Relaxed surfaces of UCaO4 (R-3m)

Miller indices refer to the conventional cell with roughly a = 3.9 Å, c = 17.6 Å. A slab's termination, or an adsorbate's site, needn't be the most stable one. Unless it was free, the lattice is the bulk crystal's, which may come from another functional.

A (0001) slab (6 Ca, 24 O and 6 U atoms), relaxed in r2SCAN:
36
Lattice="3.8739 0 0 0 6.7098 0 0 0 33.037" pbc="T T F"
Ca 0 0.006 8.063
O 1.937 0.943 8.583
O 0 4.594 8.704
O 0 0.058 10.194
O 1.937 3.293 10.195
U 0 4.445 10.621
U 1.937 1.153 10.667
O 1.937 5.611 11.134
O 0 2.223 11.205
O 1.937 1.123 12.641
O 0 4.467 12.582
Ca 0 2.238 13.597
Ca 1.937 5.59 13.567
O 1.937 3.363 14.552
O 0 6.702 14.552
O 0 2.237 15.995
O 1.937 5.591 15.999
U 0 0 16.518
U 1.937 3.355 16.518
O 1.937 1.119 17.038
O 0 4.473 17.042
O 0 0.008 18.485
O 1.937 3.347 18.485
Ca 0 4.471 19.44
Ca 1.937 1.12 19.47
O 1.937 5.587 20.396
O 0 2.243 20.455
O 0 4.487 21.832
O 1.937 1.099 21.903
U 0 2.265 22.416
U 1.937 5.557 22.37
O 1.937 3.417 22.842
O 0 6.652 22.843
O 0 2.116 24.333
O 1.937 5.767 24.454
Ca 0 6.703 24.973

A (10-14) slab (5 Ca, 20 O and 5 U atoms), relaxed in r2SCAN:
30
Lattice="3.8739 0 0 0 7.382 0 0 0 28.5069" pbc="T T F"
O 0 4.799 7.947
O 1.937 7.01 7.86
U 1.937 5.421 8.864
Ca 1.937 1.571 9.114
O 1.937 3.76 9.916
O 0 5.695 10.218
O 0 1.585 10.324
O 1.937 7.174 10.475
Ca 0 3.709 11.532
U 0 7.371 11.626
O 0 5.796 12.815
O 1.937 0.251 12.863
O 0 1.762 13.033
O 1.937 3.563 13.001
U 1.937 2.033 14.253
Ca 1.937 5.724 14.253
O 1.937 0.503 15.506
O 0 2.303 15.474
O 1.937 3.815 15.644
O 0 5.652 15.692
U 0 4.077 16.881
Ca 0 0.357 16.975
O 1.937 4.274 18.032
O 0 2.48 18.183
O 0 5.752 18.289
O 1.937 0.306 18.591
Ca 1.937 2.495 19.393
U 1.937 6.027 19.643
O 1.937 4.438 20.647
O 0 6.649 20.56

A (11-26) slab (7 Ca, 28 O and 7 U atoms), relaxed in r2SCAN:
42
Lattice="6.7098 0 0 2.2366 7.035 0 0 0 27.2864" pbc="T T F"
O 4.243 5.971 7.823
O 4.149 0.481 8.585
U 2.155 0.526 8.884
O 6.825 1.049 9.025
Ca 3.218 4.306 8.979
O 7.723 5.039 9.287
O 2.284 2.362 9.734
O 3.252 6.138 10.238
U 7.727 6.667 10.317
Ca 6.776 3.07 10.433
O 3.265 0.007 10.806
O 4.503 3.906 10.864
O 5.574 1.224 11.421
O 6.676 5.107 11.748
Ca 3.344 2.035 12.004
U 4.455 5.53 12.072
O 2.186 5.961 12.388
O 1.134 2.827 12.496
O 2.201 0.133 13.179
O 3.374 4.014 13.32
Ca 6.71 0.953 13.643
U 7.828 4.471 13.643
O 5.573 4.927 13.967
O 4.509 1.773 14.108
O 7.813 6.114 14.791
O 6.761 2.98 14.898
U 4.492 3.411 15.215
Ca 5.602 6.906 15.282
O 2.27 3.834 15.539
O 1.136 0.682 15.865
O 4.444 5.035 16.422
O 3.445 1.899 16.481
Ca 2.171 5.871 16.854
U 1.219 2.274 16.969
O 5.694 2.803 17.049
O 6.662 6.579 17.552
O 7.933 3.902 17.999
O 6.594 0.857 18.262
Ca 5.728 4.635 18.308
U 4.555 1.38 18.403
O 2.561 1.425 18.701
O 4.703 2.971 19.464
